Relaxed structures from a DFT study of SiI3N(C(CH3)(NCH(CH3)2))(CH(CH3)2) adsorbed on Si-terminated CoSi2(111)

They can include metastable forms and reference structures, such as a clean host or a free molecule. Learned potentials proposed many of the starting structures, and made any amorphous part.

A slab (C8Co48H17I3N2Si97), relaxed in rev-vdW-DF2 with the first 72 atoms held:
175
Lattice="13.1029 0 0 -6.5515 11.3475 0 0 0 32.5" pbc="T T F"
Si 4.368 0 6
Si 10.919 0 6
Si 1.092 1.891 6
Si 7.643 1.891 6
Si -2.184 3.783 6
Si 4.368 3.783 6
Si 1.092 5.674 6
Si 7.643 5.674 6
Si -2.184 7.565 6
Si 4.368 7.565 6
Si -5.46 9.456 6
Si 1.092 9.456 6
Co 2.184 0 6.772
Co 8.735 0 6.772
Co -1.092 1.891 6.772
Co 5.46 1.891 6.772
Co 2.184 3.783 6.772
Co 8.735 3.783 6.772
Co -1.092 5.674 6.772
Co 5.459 5.674 6.772
Co -4.368 7.565 6.772
Co 2.184 7.565 6.772
Co -1.092 9.456 6.772
Co 5.459 9.456 6.772
Si 0 0 7.544
Si 6.551 0 7.544
Si 3.276 1.891 7.544
Si 9.827 1.891 7.544
Si 0 3.783 7.544
Si 6.551 3.783 7.544
Si -3.276 5.674 7.544
Si 3.276 5.674 7.544
Si 0 7.565 7.544
Si 6.551 7.565 7.544
Si -3.276 9.456 7.544
Si 3.276 9.456 7.544
Si 2.184 0 9.088
Si 8.735 0 9.088
Si -1.092 1.891 9.088
Si 5.46 1.891 9.088
Si 2.184 3.783 9.088
Si 8.735 3.783 9.088
Si -1.092 5.674 9.088
Si 5.459 5.674 9.088
Si -4.368 7.565 9.088
Si 2.184 7.565 9.088
Si -1.092 9.456 9.088
Si 5.459 9.456 9.088
Co 0 0 9.861
Co 6.551 0 9.861
Co 3.276 1.891 9.861
Co 9.827 1.891 9.861
Co 0 3.783 9.861
Co 6.551 3.783 9.861
Co -3.276 5.674 9.861
Co 3.276 5.674 9.861
Co 0 7.565 9.861
Co 6.551 7.565 9.861
Co -3.276 9.456 9.861
Co 3.276 9.456 9.861
Si 4.368 0 10.633
Si 10.919 0 10.633
Si 1.092 1.891 10.633
Si 7.643 1.891 10.633
Si -2.184 3.783 10.633
Si 4.368 3.783 10.633
Si 1.092 5.674 10.633
Si 7.643 5.674 10.633
Si -2.184 7.565 10.633
Si 4.368 7.565 10.633
Si -5.46 9.456 10.633
Si 1.092 9.456 10.633
Si 3.273 1.888 12.186
Si 9.823 1.885 12.185
Si -0.001 3.78 12.186
Si 6.548 3.777 12.186
Si 3.275 5.669 12.187
Si 9.825 5.672 12.183
Si 0.001 7.561 12.185
Si 6.547 7.562 12.187
Si -3.279 9.455 12.185
Si 3.275 9.451 12.186
Si -0.003 11.338 12.184
Si 6.548 11.346 12.187
Co 1.089 1.889 12.939
Co 7.636 1.88 12.935
Co 4.365 3.779 12.942
Co 10.918 3.778 12.937
Co 1.093 5.67 12.938
Co 7.64 5.67 12.94
Co -2.183 7.566 12.934
Co 4.364 7.56 12.942
Co 1.093 9.45 12.939
Co 7.639 9.454 12.936
Co -2.186 11.345 12.938
Co 4.365 11.344 12.94
Si 5.456 1.888 13.725
Si 12.01 1.887 13.721
Si 2.181 3.78 13.726
Si 8.732 3.776 13.699
Si -1.095 5.671 13.711
Si 5.455 5.67 13.725
Si 2.181 7.561 13.73
Si 8.735 7.561 13.713
Si -1.09 9.456 13.72
Si 5.457 9.451 13.723
Si -4.37 11.344 13.719
Si 2.182 11.342 13.724
Si -2.175 7.577 15.247
Si 4.368 0.001 15.253
Si 1.093 1.892 15.257
Si 7.636 1.877 15.251
Si 4.362 3.78 15.26
Si 10.919 3.776 15.257
Si 1.09 5.674 15.255
Si 7.638 5.672 15.262
Si 4.363 7.564 15.261
Si -5.46 9.456 15.253
Si 1.095 9.453 15.256
Si 4.366 11.342 15.257
Co 5.454 1.886 16.03
Co 12.011 1.888 16.024
Co 2.178 3.781 16.031
Co 8.728 3.768 15.984
Co -1.098 5.674 16.007
Co 5.453 5.671 16.029
Co -4.364 7.564 16.011
Co 2.179 7.561 16.037
Co 5.459 9.45 16.025
Co -1.086 9.459 16.023
Co -4.367 11.345 16.018
Co 2.183 11.339 16.028
Si 3.27 1.888 16.718
Si 9.824 1.885 16.698
Si -0.008 3.784 16.71
Si 6.547 3.778 16.698
Si -3.275 5.676 16.675
Si 3.269 5.669 16.721
Si -0.009 7.56 16.713
Si 6.555 7.557 16.706
Si -3.271 9.451 16.694
Si 3.277 9.45 16.723
Si 0 11.346 16.72
Si 6.548 11.344 16.698
H 7.32 9.143 19.261
H -4.979 10.729 19.291
H 4.577 7.054 19.412
I 9.228 4.841 19.463
H -3.36 8.854 19.527
C -5.22 9.842 19.895
H 6.985 6.893 20.042
H 5.152 8.624 20.028
H 5.564 4.877 20.303
C 4.95 7.58 20.305
C -3.925 9.22 20.404
H -2.689 10.988 20.372
I -0.898 7.192 20.453
H -5.868 10.164 20.725
C 6.207 6.88 20.833
H 4.163 7.573 21.074
C -3.054 10.261 21.115
C 5.891 5.428 21.199
Si -3.196 6.619 21.161
N -4.204 7.997 21.232
H 6.769 4.917 21.619
H -2.183 9.801 21.597
H 5.086 5.396 21.949
H -3.623 10.817 21.873
N 6.644 7.577 22.033
C 7.801 8.073 22.198
H -5.007 9.925 23.248
I 9.89 5.438 23.32
C -5.002 8.843 23.456
H -4.009 8.592 23.853
H 7.328 8.635 24.205

A slab (C8Co48H17I3N2Si97), relaxed in rev-vdW-DF2 with the first 72 atoms held:
175
Lattice="13.1029 0 0 -6.5515 11.3475 0 0 0 32.5" pbc="T T F"
Si 4.368 0 6
Si 10.919 0 6
Si 1.092 1.891 6
Si 7.643 1.891 6
Si -2.184 3.783 6
Si 4.368 3.783 6
Si 1.092 5.674 6
Si 7.643 5.674 6
Si -2.184 7.565 6
Si 4.368 7.565 6
Si -5.46 9.456 6
Si 1.092 9.456 6
Co 2.184 0 6.772
Co 8.735 0 6.772
Co -1.092 1.891 6.772
Co 5.46 1.891 6.772
Co 2.184 3.783 6.772
Co 8.735 3.783 6.772
Co -1.092 5.674 6.772
Co 5.459 5.674 6.772
Co -4.368 7.565 6.772
Co 2.184 7.565 6.772
Co -1.092 9.456 6.772
Co 5.459 9.456 6.772
Si 0 0 7.544
Si 6.551 0 7.544
Si 3.276 1.891 7.544
Si 9.827 1.891 7.544
Si 0 3.783 7.544
Si 6.551 3.783 7.544
Si -3.276 5.674 7.544
Si 3.276 5.674 7.544
Si 0 7.565 7.544
Si 6.551 7.565 7.544
Si -3.276 9.456 7.544
Si 3.276 9.456 7.544
Si 2.184 0 9.088
Si 8.735 0 9.088
Si -1.092 1.891 9.088
Si 5.46 1.891 9.088
Si 2.184 3.783 9.088
Si 8.735 3.783 9.088
Si -1.092 5.674 9.088
Si 5.459 5.674 9.088
Si -4.368 7.565 9.088
Si 2.184 7.565 9.088
Si -1.092 9.456 9.088
Si 5.459 9.456 9.088
Co 0 0 9.861
Co 6.551 0 9.861
Co 3.276 1.891 9.861
Co 9.827 1.891 9.861
Co 0 3.783 9.861
Co 6.551 3.783 9.861
Co -3.276 5.674 9.861
Co 3.276 5.674 9.861
Co 0 7.565 9.861
Co 6.551 7.565 9.861
Co -3.276 9.456 9.861
Co 3.276 9.456 9.861
Si 4.368 0 10.633
Si 10.919 0 10.633
Si 1.092 1.891 10.633
Si 7.643 1.891 10.633
Si -2.184 3.783 10.633
Si 4.368 3.783 10.633
Si 1.092 5.674 10.633
Si 7.643 5.674 10.633
Si -2.184 7.565 10.633
Si 4.368 7.565 10.633
Si -5.46 9.456 10.633
Si 1.092 9.456 10.633
Si 3.276 1.883 12.183
Si 9.826 1.883 12.188
Si 0.003 3.783 12.184
Si 6.557 3.767 12.187
Si -3.277 5.675 12.182
Si 3.277 5.67 12.189
Si -0.006 7.563 12.187
Si 6.547 7.564 12.186
Si -3.29 9.454 12.187
Si 3.27 9.451 12.182
Si -0.002 11.34 12.185
Si 6.546 11.341 12.186
Co 1.095 1.886 12.932
Co 7.648 1.872 12.947
Co -2.184 3.785 12.929
Co 4.37 3.77 12.934
Co 1.093 5.676 12.938
Co 7.644 5.67 12.93
Co -2.192 7.566 12.939
Co 4.365 7.566 12.944
Co 1.088 9.452 12.938
Co -2.187 11.342 12.937
Co 4.363 11.337 12.943
Co 7.628 9.453 12.95
Si -1.092 1.891 13.696
Si 5.463 1.879 13.726
Si 2.185 3.783 13.713
Si 8.733 3.775 13.708
Si -1.092 5.678 13.716
Si 5.46 5.667 13.7
Si 2.185 7.569 13.73
Si 8.727 7.563 13.724
Si -1.098 9.454 13.721
Si -4.371 11.342 13.723
Si 2.188 11.329 13.748
Si 5.448 9.453 13.753
Si 1.103 1.897 15.246
Si -2.176 3.802 15.239
Si 4.377 3.758 15.248
Si 7.652 5.67 15.244
Si 4.363 0.001 15.255
Si 7.653 1.846 15.264
Si 1.097 5.697 15.253
Si -2.2 7.566 15.254
Si 4.374 7.571 15.268
Si 1.082 9.454 15.257
Si 7.613 9.454 15.27
Si 4.375 11.344 15.26
Co -1.084 1.904 15.98
Co 5.475 1.873 16.034
Co 2.181 3.788 16.012
Co 8.729 3.771 16.002
Co -1.085 5.681 16.021
Co 5.469 5.657 15.982
Co 2.209 7.61 16.046
Co 8.721 7.57 16.03
Co -1.11 9.459 16.018
Co -4.371 11.34 16.025
Co 5.399 9.46 16.088
Co 2.224 11.268 16.079
Si 9.829 1.901 16.609
Si 3.28 5.667 16.623
Si 0.007 0.008 16.676
Si 3.276 1.89 16.71
Si -0.004 3.779 16.706
Si 6.551 3.779 16.703
Si 9.822 5.667 16.705
Si -0.008 7.58 16.666
Si 6.539 7.557 16.697
Si -3.282 9.454 16.721
Si 0.016 11.325 16.723
Si 3.278 9.394 17.125
H 11.292 0.179 18.385
H 4.308 6.823 18.572
H 9.7 0.818 18.824
H 1.632 6.966 18.816
C 10.611 0.333 19.236
N 3.361 9.343 19.167
C 4.263 7.081 19.638
C 1.749 7.474 19.781
H 5.243 7.485 19.928
C 3.145 8.07 19.942
H 0.962 8.238 19.863
C 3.663 10.414 19.869
H 1.132 10.601 19.942
H 11.061 1.022 19.96
H 4.087 6.152 20.2
H 1.594 6.732 20.579
I 6.879 10.051 20.554
H 7.945 0.786 20.817
C 1.166 11.062 20.938
H 3.262 8.345 20.996
N 3.561 10.461 21.29
H 0.161 10.975 21.375
C 2.174 10.401 21.88
H 1.895 9.338 22.014
Si 5.055 10.379 22.175
H 8.893 0.81 23.153
C 2.123 11.084 23.242
I 12.143 1.068 23.465
H 1.108 10.969 23.649
I 4.975 8.44 23.717
H 2.817 10.641 23.969

A slab (C8Co48H17I3N2Si97), relaxed in rev-vdW-DF2 with the first 72 atoms held:
175
Lattice="13.1029 0 0 -6.5515 11.3475 0 0 0 32.5" pbc="T T F"
Si 4.368 0 6
Si 10.919 0 6
Si 1.092 1.891 6
Si 7.643 1.891 6
Si -2.184 3.783 6
Si 4.368 3.783 6
Si 1.092 5.674 6
Si 7.643 5.674 6
Si -2.184 7.565 6
Si 4.368 7.565 6
Si -5.46 9.456 6
Si 1.092 9.456 6
Co 2.184 0 6.772
Co 8.735 0 6.772
Co -1.092 1.891 6.772
Co 5.46 1.891 6.772
Co 2.184 3.783 6.772
Co 8.735 3.783 6.772
Co -1.092 5.674 6.772
Co 5.459 5.674 6.772
Co -4.368 7.565 6.772
Co 2.184 7.565 6.772
Co -1.092 9.456 6.772
Co 5.459 9.456 6.772
Si 0 0 7.544
Si 6.551 0 7.544
Si 3.276 1.891 7.544
Si 9.827 1.891 7.544
Si 0 3.783 7.544
Si 6.551 3.783 7.544
Si -3.276 5.674 7.544
Si 3.276 5.674 7.544
Si 0 7.565 7.544
Si 6.551 7.565 7.544
Si -3.276 9.456 7.544
Si 3.276 9.456 7.544
Si 2.184 0 9.088
Si 8.735 0 9.088
Si -1.092 1.891 9.088
Si 5.46 1.891 9.088
Si 2.184 3.783 9.088
Si 8.735 3.783 9.088
Si -1.092 5.674 9.088
Si 5.459 5.674 9.088
Si -4.368 7.565 9.088
Si 2.184 7.565 9.088
Si -1.092 9.456 9.088
Si 5.459 9.456 9.088
Co 0 0 9.861
Co 6.551 0 9.861
Co 3.276 1.891 9.861
Co 9.827 1.891 9.861
Co 0 3.783 9.861
Co 6.551 3.783 9.861
Co -3.276 5.674 9.861
Co 3.276 5.674 9.861
Co 0 7.565 9.861
Co 6.551 7.565 9.861
Co -3.276 9.456 9.861
Co 3.276 9.456 9.861
Si 4.368 0 10.633
Si 10.919 0 10.633
Si 1.092 1.891 10.633
Si 7.643 1.891 10.633
Si -2.184 3.783 10.633
Si 4.368 3.783 10.633
Si 1.092 5.674 10.633
Si 7.643 5.674 10.633
Si -2.184 7.565 10.633
Si 4.368 7.565 10.633
Si -5.46 9.456 10.633
Si 1.092 9.456 10.633
Si 6.545 -0.001 12.185
Si 3.27 1.884 12.185
Si 9.825 1.888 12.186
Si -0.005 3.776 12.186
Si 6.55 3.776 12.185
Si 3.272 5.666 12.185
Si 9.828 5.669 12.186
Si -0.003 7.562 12.186
Si 6.55 7.562 12.186
Si -3.28 9.451 12.186
Si 3.271 9.456 12.186
Si 6.548 11.346 12.187
Co 1.088 1.888 12.941
Co 7.643 1.887 12.939
Co 4.365 3.772 12.934
Co 10.915 3.778 12.941
Co 1.086 5.666 12.938
Co 7.646 5.668 12.932
Co -2.185 7.561 12.939
Co 4.363 7.562 12.939
Co 1.085 9.459 12.937
Co 7.639 9.455 12.939
Co -2.19 11.342 12.938
Co 4.365 11.345 12.941
Si 2.18 -0.001 13.727
Si 5.458 1.884 13.719
Si 12.009 1.889 13.729
Si 2.182 3.78 13.724
Si 8.731 3.778 13.727
Si -1.097 5.669 13.725
Si 5.457 5.668 13.703
Si 2.178 7.562 13.7
Si 8.732 7.563 13.715
Si -1.097 9.454 13.724
Si 5.456 9.455 13.723
Si 2.182 11.345 13.726
Si 4.372 3.767 15.25
Si 7.646 5.67 15.247
Si 4.363 -0.001 15.255
Si 10.918 0.006 15.259
Si 1.091 1.896 15.258
Si 7.643 1.888 15.256
Si 10.914 3.78 15.259
Si 1.082 5.673 15.257
Si -2.187 7.564 15.256
Si 4.363 7.567 15.261
Si -5.461 9.461 15.257
Si 1.082 9.466 15.253
Co 2.18 0.004 16.032
Co 8.733 0.001 16.032
Co -1.093 1.893 16.033
Co 5.459 1.881 16.02
Co 2.187 3.787 16.029
Co 8.728 3.777 16.034
Co -1.099 5.669 16.029
Co 5.46 5.666 15.992
Co 2.171 7.57 15.986
Co 8.73 7.563 16.012
Co -1.1 9.455 16.028
Co 5.457 9.459 16.026
Si 13.1 0.001 16.721
Si 3.275 1.895 16.72
Si 9.826 1.889 16.724
Si 0.001 3.783 16.719
Si 6.541 3.781 16.705
Si 3.285 5.673 16.681
Si 9.819 5.67 16.706
Si -0.005 7.564 16.703
Si 6.538 7.56 16.69
Si -3.283 9.456 16.708
Si 3.272 9.455 16.7
Si -0.004 11.344 16.719
H -3.983 7.351 19.315
H 7.073 5.933 19.355
I 3.196 6.824 19.513
H 7.65 8.325 19.512
H 9.142 4.891 19.996
C 8.29 7.575 20
H 5.778 11.139 20.021
I 5.143 3.49 20.054
C 7.525 6.289 20.3
H 5.42 8.702 20.361
H -5.789 10.363 20.484
C 8.468 5.197 20.813
C 6.304 10.616 20.835
H -4.391 8.015 20.917
H 3.561 10.254 20.923
H 7.917 4.308 21.148
Si 4.877 5.734 21.076
N 6.366 6.562 21.221
C 5.516 9.367 21.243
H 9.091 5.557 21.644
C 4.118 9.756 21.732
H 6.4 11.3 21.691
H 3.545 8.876 22.056
C 6.594 7.5 22.322
N 6.219 8.713 22.337
H 4.198 10.446 22.585
H 8.436 6.854 23.223
I 3.766 5.599 23.267
C 7.371 6.95 23.487
H 7.013 5.949 23.766
H 7.288 7.634 24.339

A slab (C8Co48H17I3N2Si97), relaxed in rev-vdW-DF2 with the first 72 atoms held:
175
Lattice="13.1029 0 0 -6.5515 11.3475 0 0 0 32.5" pbc="T T F"
Si 4.368 0 6
Si 10.919 0 6
Si 1.092 1.891 6
Si 7.643 1.891 6
Si -2.184 3.783 6
Si 4.368 3.783 6
Si 1.092 5.674 6
Si 7.643 5.674 6
Si -2.184 7.565 6
Si 4.368 7.565 6
Si -5.46 9.456 6
Si 1.092 9.456 6
Co 2.184 0 6.772
Co 8.735 0 6.772
Co -1.092 1.891 6.772
Co 5.46 1.891 6.772
Co 2.184 3.783 6.772
Co 8.735 3.783 6.772
Co -1.092 5.674 6.772
Co 5.459 5.674 6.772
Co -4.368 7.565 6.772
Co 2.184 7.565 6.772
Co -1.092 9.456 6.772
Co 5.459 9.456 6.772
Si 0 0 7.544
Si 6.551 0 7.544
Si 3.276 1.891 7.544
Si 9.827 1.891 7.544
Si 0 3.783 7.544
Si 6.551 3.783 7.544
Si -3.276 5.674 7.544
Si 3.276 5.674 7.544
Si 0 7.565 7.544
Si 6.551 7.565 7.544
Si -3.276 9.456 7.544
Si 3.276 9.456 7.544
Si 2.184 0 9.088
Si 8.735 0 9.088
Si -1.092 1.891 9.088
Si 5.46 1.891 9.088
Si 2.184 3.783 9.088
Si 8.735 3.783 9.088
Si -1.092 5.674 9.088
Si 5.459 5.674 9.088
Si -4.368 7.565 9.088
Si 2.184 7.565 9.088
Si -1.092 9.456 9.088
Si 5.459 9.456 9.088
Co 0 0 9.861
Co 6.551 0 9.861
Co 3.276 1.891 9.861
Co 9.827 1.891 9.861
Co 0 3.783 9.861
Co 6.551 3.783 9.861
Co -3.276 5.674 9.861
Co 3.276 5.674 9.861
Co 0 7.565 9.861
Co 6.551 7.565 9.861
Co -3.276 9.456 9.861
Co 3.276 9.456 9.861
Si 4.368 0 10.633
Si 10.919 0 10.633
Si 1.092 1.891 10.633
Si 7.643 1.891 10.633
Si -2.184 3.783 10.633
Si 4.368 3.783 10.633
Si 1.092 5.674 10.633
Si 7.643 5.674 10.633
Si -2.184 7.565 10.633
Si 4.368 7.565 10.633
Si -5.46 9.456 10.633
Si 1.092 9.456 10.633
Si 13.098 -0.001 12.185
Si 3.273 1.884 12.185
Si 9.825 1.888 12.187
Si -0.002 3.779 12.187
Si 6.547 3.774 12.186
Si 3.272 5.667 12.186
Si 9.826 5.668 12.187
Si 0.003 7.559 12.186
Si 6.546 7.56 12.183
Si -3.275 9.452 12.185
Si 3.273 9.452 12.186
Si 0.001 11.342 12.187
Co 1.089 1.888 12.939
Co 7.642 1.887 12.942
Co 4.362 3.773 12.937
Co 10.917 3.778 12.941
Co 1.091 5.669 12.943
Co 7.639 5.665 12.938
Co -2.178 7.56 12.936
Co 4.362 7.56 12.939
Co 1.092 9.451 12.941
Co 7.64 9.456 12.931
Co -2.183 11.343 12.938
Co 4.363 11.344 12.937
Si 5.459 1.887 13.726
Si 12.009 1.886 13.723
Si 2.181 3.779 13.727
Si 8.735 3.776 13.726
Si -1.093 5.668 13.728
Si 5.455 5.668 13.71
Si 2.18 7.56 13.729
Si 8.733 7.56 13.692
Si 5.458 9.45 13.716
Si -1.091 9.453 13.724
Si -4.367 11.346 13.716
Si 2.182 11.342 13.726
Si -5.454 9.463 15.242
Si 4.373 -0.001 15.255
Si 1.093 1.892 15.256
Si 7.646 1.885 15.261
Si -2.181 3.779 15.26
Si 4.363 3.775 15.253
Si 1.09 5.671 15.262
Si 7.643 5.666 15.259
Si -2.174 7.563 15.254
Si 4.357 7.56 15.257
Si 1.094 9.454 15.26
Si 4.366 11.342 15.253
Co 2.187 0 16.017
Co 5.462 1.887 16.03
Co 12.011 1.884 16.024
Co 2.18 3.778 16.032
Co 8.737 3.777 16.03
Co -1.092 5.67 16.033
Co 5.454 5.666 16.004
Co -4.365 7.565 15.973
Co 2.178 7.562 16.035
Co 5.462 9.445 16.017
Co -1.089 9.455 16.027
Co 2.186 11.341 16.03
Si 3.279 1.889 16.711
Si 9.831 1.883 16.719
Si -0.004 3.775 16.721
Si 6.551 3.779 16.707
Si 3.276 5.67 16.713
Si 9.823 5.675 16.7
Si -0.006 7.562 16.727
Si 6.563 7.562 16.675
Si -3.278 9.448 16.69
Si 3.281 9.449 16.716
Si 0.003 11.343 16.721
Si 6.549 11.334 16.683
H 1.587 1.308 19.286
H -4.354 10.264 19.335
H 0.146 0.286 19.484
I 6.577 6.751 19.54
H 3.41 10.782 19.707
C 1.073 0.618 19.972
H 3.874 0.472 20.069
I -2.734 7.593 20.126
H 11.196 0.605 20.233
H 5.543 9.592 20.177
C -4.561 10.789 20.287
H 3.419 8.393 20.632
C 4.038 11.095 20.557
H 0.805 1.18 20.88
C -3.225 11.276 20.856
C 4.907 9.924 21.023
Si 8.134 8.103 21.052
N -5.264 9.783 21.158
H -2.596 10.442 21.192
H 9.934 0.083 21.375
C 4.024 8.758 21.477
H 3.18 0.619 21.7
H 4.626 7.92 21.857
C 6.97 10.315 22.212
N 5.702 10.365 22.159
H 3.35 9.089 22.28
H 1.585 0.502 23.161
I 7.821 7.044 23.253
C -5.417 10.876 23.411
H -4.603 10.215 23.737
H -6.133 11.029 24.227
